Relaxed surfaces of SrNiO3 (R32)

Miller indices refer to the conventional cell with roughly a = 5.4 Å, c = 20.5 Å. A slab's termination, or an adsorbate's site, needn't be the most stable one. Unless it was free, the lattice is the bulk crystal's, which may come from another functional.

A (10-11) slab (9 Ni, 27 O and 9 Sr atoms), relaxed in r2SCAN+rVV10+U with the first 15 atoms held:
45
Lattice="5.3814 0 0 -2.6907 7.004 0 0 0 28.0049" pbc="T T F"
O 0.21 1.034 12.244
Sr 2.691 1.034 12.244
Sr 0 3.518 13.272
O 2.66 3.577 13.396
O 1.476 6.049 13.534
O -1.446 6.061 13.586
Ni 0 0.378 13.987
O 3.931 1.51 14.339
Ni 2.691 5.053 14.517
O 1.24 1.591 14.694
Ni 2.691 2.723 15.046
O -1.446 4.044 15.447
O 1.476 4.056 15.499
O 2.66 6.528 15.637
Sr 0 6.587 15.761
O 2.772 0.238 7.778
Sr 2.684 6.867 8.017
O -0.067 2.408 8.781
Sr 2.641 2.499 8.841
O 1.21 4.982 8.955
O -1.282 5.053 8.954
Ni 0.008 6.349 9.387
Ni -0.053 3.986 9.875
O 1.45 0.575 10.028
O 4.138 0.303 10.164
Ni -0.016 1.655 10.488
O 1.183 3.035 10.856
O 4.107 2.954 10.879
O -0.049 5.37 11.059
Sr 2.703 5.443 11.288
Sr -0.004 1.974 16.797
O 2.855 2.145 16.848
Sr 2.684 4.474 17.826
O -0.011 4.477 17.851
O 1.479 0.035 18.025
O 3.942 0.067 18.085
Ni 2.677 1.374 18.58
Ni 0.001 6.01 19.003
O 1.118 2.31 19.085
O 3.99 2.459 19.372
Ni -0.045 3.684 19.452
O -1.241 5.018 19.884
O 1.211 4.965 19.895
Sr -0.018 0.304 20.114
O 2.657 0.414 20.15

A (10-11) slab (18 Ni, 54 O and 18 Sr atoms), relaxed in r2SCAN+rVV10+U with the first 34 atoms held:
90
Lattice="5.3814 0 0 0 14.0079 0 0 0 29.0331" pbc="T T F"
O 0.21 1.034 12.244
Sr 2.691 1.034 12.244
Sr 0 8.038 12.244
O 2.901 8.038 12.244
Sr 0 3.518 13.272
Sr 2.691 10.522 13.272
O 2.66 3.577 13.396
O 5.351 10.581 13.396
O 1.476 6.049 13.534
O 4.167 13.053 13.534
O 3.936 6.061 13.586
O 1.245 13.065 13.586
Ni 0 0.378 13.987
Ni 2.691 7.382 13.987
O 3.931 1.51 14.339
O 1.24 8.514 14.339
Ni 2.691 5.053 14.517
Ni 0 12.056 14.517
O 1.24 1.591 14.694
O 3.931 8.595 14.694
Ni 2.691 2.723 15.046
Ni 0 9.727 15.046
O 3.936 4.044 15.447
O 1.245 11.048 15.447
O 1.476 4.056 15.499
O 4.167 11.059 15.499
O 2.66 6.528 15.637
O 5.351 13.532 15.637
Sr 0 6.587 15.761
Sr 2.691 13.591 15.761
Sr 0 2.067 16.789
O 2.901 2.067 16.789
O 0.21 9.071 16.789
Sr 2.691 9.071 16.789
O 2.853 0.313 7.801
Sr 0.04 13.931 8.022
Sr 2.66 2.642 8.847
O 2.598 9.591 8.817
O 5.327 2.522 8.853
Sr 5.33 9.654 8.903
O 3.94 12.039 8.993
O 1.439 12.147 9.012
O 4.064 5.031 9.089
O 1.129 5.074 9.084
Ni 2.75 13.435 9.421
Ni 5.271 6.344 9.553
O 3.965 7.601 9.678
Ni 2.66 11.076 9.927
O 1.529 0.731 9.956
Ni 5.308 4.014 9.966
O 1.103 7.675 10.03
O 4.231 0.32 10.159
Ni 2.642 8.697 10.431
Ni 0.015 1.697 10.529
O 1.2 3.098 10.94
O 3.885 10.027 10.864
O 1.443 10.059 10.926
O 4.105 2.948 10.953
O 5.282 5.509 11.131
O 2.679 12.482 11.112
Sr 2.615 5.591 11.168
Sr 0.03 12.469 11.318
Sr 0.03 11.644 17.715
Sr 2.615 4.514 17.865
O 5.282 4.596 17.902
O 2.679 11.631 17.921
O 1.443 0.046 18.107
O 1.2 7.007 18.093
O 4.105 7.157 18.08
O 3.885 0.078 18.17
Ni 0.015 8.408 18.504
Ni 2.642 1.408 18.602
O 4.231 9.785 18.874
O 1.103 2.43 19.003
Ni 5.308 6.091 19.067
O 1.529 9.374 19.077
Ni 2.66 13.037 19.106
O 3.965 2.504 19.355
Ni 5.271 3.761 19.48
Ni 2.75 10.678 19.612
O 1.129 5.031 19.949
O 4.064 5.074 19.944
O 1.439 11.966 20.021
O 3.94 12.073 20.04
Sr 5.33 0.451 20.13
O 2.598 0.514 20.216
Sr 2.66 7.463 20.186
O 5.327 7.583 20.18
Sr 0.04 10.182 21.011
O 2.853 9.792 21.232

A (01-15) slab (12 Ni, 36 O and 12 Sr atoms), relaxed in r2SCAN+rVV10+U with the first 23 atoms held:
60
Lattice="5.3814 0 0 2.6907 10.3429 0 0 0 28.0318" pbc="T T F"
Sr 2.691 0.282 11.792
O 5.351 0.202 11.903
Ni 2.691 8.687 11.94
O 2.901 6.843 12.196
Sr 5.381 6.843 12.196
O 2.66 3.141 12.489
Ni 2.691 4.999 12.452
Sr 5.381 3.061 12.6
O 6.858 8.925 13.327
O 3.936 8.965 13.292
O 6.622 5.229 13.615
Ni 2.691 10.264 13.735
O 3.931 4.956 13.855
O 4.167 1.26 14.142
O 1.245 1.22 14.177
Sr 2.691 7.125 14.869
Ni 5.381 5.187 15.018
O 5.351 7.045 14.981
Sr 2.691 3.343 15.273
O 5.591 3.343 15.273
Ni 5.381 1.499 15.529
O 2.66 9.984 15.566
Sr 5.381 9.904 15.677
O 0.933 1.858 7.86
Ni 2.388 1.83 8.849
O 2.594 3.757 8.812
O 5.37 10.322 8.888
Sr 5.361 3.92 9.008
O 5.306 6.726 9.192
Sr 5.234 0.216 9.325
Ni 5.27 8.503 9.378
Sr 2.644 6.52 9.686
O 3.874 2.102 10.134
O 3.734 8.646 10.333
O 1.393 2.133 10.356
Ni 2.68 3.421 10.644
O 6.615 8.559 10.7
O 3.942 4.712 11.061
O 1.457 4.769 11.062
O 4.165 5.402 16.401
O 6.634 5.461 16.387
O 3.953 1.778 16.723
Ni 5.387 6.765 16.821
O 1.233 1.555 16.932
O 4.108 8.06 17.107
O 6.589 8.081 17.295
Sr 5.374 3.606 17.926
Ni 2.681 1.665 18.131
O 2.647 3.637 18.212
O 5.553 10.183 18.263
Sr 5.355 0.05 18.515
Ni 5.109 8.402 18.545
Sr 2.669 6.405 18.695
O 5.282 6.551 18.656
O 3.934 1.997 19.436
O 1.476 1.943 19.486
O 3.725 8.496 19.6
Ni 2.684 3.222 19.958
O 1.951 4.774 20.598
O 3.376 4.782 20.602

A (01-18) slab (15 Ni, 45 O and 15 Sr atoms), relaxed in r2SCAN+rVV10+U with the first 25 atoms held:
75
Lattice="5.3814 0 0 0 14.1807 0 0 0 26.4473" pbc="T T F"
Sr 2.691 13.876 11.406
O 5.351 13.774 11.497
O 1.476 4.225 11.667
O 3.936 4.178 11.693
O 3.931 8.214 12.014
O 1.24 7.895 12.189
O 1.245 11.93 12.51
O 4.167 11.884 12.536
O 2.66 2.335 12.706
Sr 0 2.232 12.797
Ni 2.691 4.157 13.073
Sr 0 6.012 13.224
O 2.901 6.012 13.224
Ni 0 13.102 13.224
Ni 2.691 7.867 13.374
O 2.66 9.689 13.741
Sr 0 9.792 13.65
O 1.245 0.094 13.937
O 4.167 0.14 13.912
O 1.24 4.129 14.258
O 3.931 3.811 14.433
O 1.476 7.799 14.78
O 3.936 7.846 14.754
Sr 2.691 12.329 15.042
O 5.351 12.431 14.95
O 0.647 5.698 7.667
O 4.599 5.68 7.699
O 0.958 2.049 7.879
O 2.568 10.692 8.229
Sr 5.304 10.278 8.442
O 2.624 0.042 8.527
Ni 5.345 7.041 8.666
Ni 2.512 12.357 8.693
Sr 5.196 0.203 8.946
Ni 2.376 1.838 8.883
O 2.58 3.684 9.26
Sr 5.348 3.85 9.301
O 1.204 8.202 9.407
O 4.146 8.259 9.398
O 0.915 12.283 9.491
O 3.853 12.167 9.918
O 3.871 1.814 10.189
O 1.404 1.795 10.392
O 5.316 6.339 10.427
Sr 2.667 6.344 10.594
Ni 5.362 8.193 10.793
Sr 2.67 10.05 10.941
O 0.135 10.083 10.89
Ni 2.686 3.007 10.968
Ni 5.332 11.951 11.101
Ni 5.332 0.073 15.346
Sr 2.67 1.974 15.506
Ni 2.686 9.018 15.48
O 0.135 1.941 15.557
Ni 5.362 3.831 15.655
Sr 2.667 5.68 15.853
O 5.316 5.685 16.02
O 1.404 10.23 16.055
O 3.871 10.21 16.259
O 3.853 14.037 16.529
O 1.204 3.822 17.041
O 4.146 3.766 17.049
O 0.915 13.922 16.956
Sr 5.348 8.174 17.146
O 2.58 8.34 17.187
Sr 5.196 11.821 17.501
Ni 2.376 10.186 17.564
Ni 5.345 4.983 17.782
Ni 2.512 13.848 17.754
O 2.624 11.982 17.92
Sr 5.304 1.746 18.005
O 2.568 1.332 18.218
O 0.958 9.975 18.568
O 4.599 6.344 18.748
O 0.647 6.326 18.78

A (11-26) slab (15 Ni, 45 O and 15 Sr atoms), relaxed in r2SCAN+rVV10+U with the first 27 atoms held:
75
Lattice="9.2334 0 0 -3.1364 8.7773 0 0 0 25.7855" pbc="T T F"
O 1.865 3.24 11.105
O 0.18 7.53 11.286
Ni -1.656 7.657 11.504
Sr 2.961 7.657 11.504
O 4.406 3.224 11.669
O 5.741 7.726 11.745
O 7.157 3.34 11.927
Ni 5.81 2.076 12.138
O 1.901 0.537 12.216
Sr 0.292 5.053 12.259
O 4.651 0.644 12.478
O 2.961 5.375 12.478
O 7.193 1.062 12.856
Sr 5.629 5.311 12.862
Ni 0.111 8.288 12.982
O -1.272 7.068 13.218
O 0.18 2.581 13.4
Sr 2.961 2.708 13.617
Ni 7.577 2.708 13.617
O 1.27 7.053 13.782
O 5.741 2.777 13.859
O 4.02 7.168 14.04
O -1.236 4.366 14.33
Ni 2.674 5.904 14.252
Sr 0.292 0.104 14.373
O 2.961 0.426 14.591
O 1.515 4.472 14.591
O 2.582 8.422 7.34
O 0.874 4.313 7.663
O 7.387 2.048 8.037
Ni -0.367 2.983 8.017
Sr 3.608 6.185 8.186
O 6.159 6.096 8.378
O 1.822 8.171 8.536
Ni 6.389 0.679 8.714
O 1.081 2.093 8.779
Sr -0.518 6.364 8.813
O 3.311 3.707 9.158
Ni 1.451 3.793 9.354
O 4.428 8.109 9.501
O -0.453 3.877 9.602
Sr 6.174 3.881 9.627
O -2.007 8.232 9.79
O 1.884 5.499 10.039
Ni 5.845 6.977 9.975
Sr 3.335 1.279 10.215
O 5.913 1.476 10.326
O 4.632 5.62 10.477
Sr -0.409 1.358 10.791
O -1.964 5.971 10.817
Ni 3.227 4.462 10.856
Sr 5.676 0.316 14.973
O 4.055 4.884 14.971
Ni 0.131 3.356 15.115
O 7.969 2.111 15.33
O 6.263 6.472 15.435
Sr -0.16 6.519 15.814
Ni 4.42 6.547 15.763
O 1.426 2.201 15.867
O 2.579 6.562 15.979
O 4.229 2.242 16.242
Ni 2.706 0.935 16.408
Sr 6.503 4.037 16.458
O 4.829 8.198 16.488
O -1.868 8.589 16.734
O -0.078 4.066 16.786
Sr 2.533 4.14 16.939
Ni 6.311 7.072 17.12
O 0.95 8.72 17.073
O 4.931 5.865 17.392
Sr -0.4 1.52 17.53
O -1.734 6.009 17.727
Ni 4.626 1.493 17.81
O 6.275 1.945 17.96
O 2.813 1.684 18.102
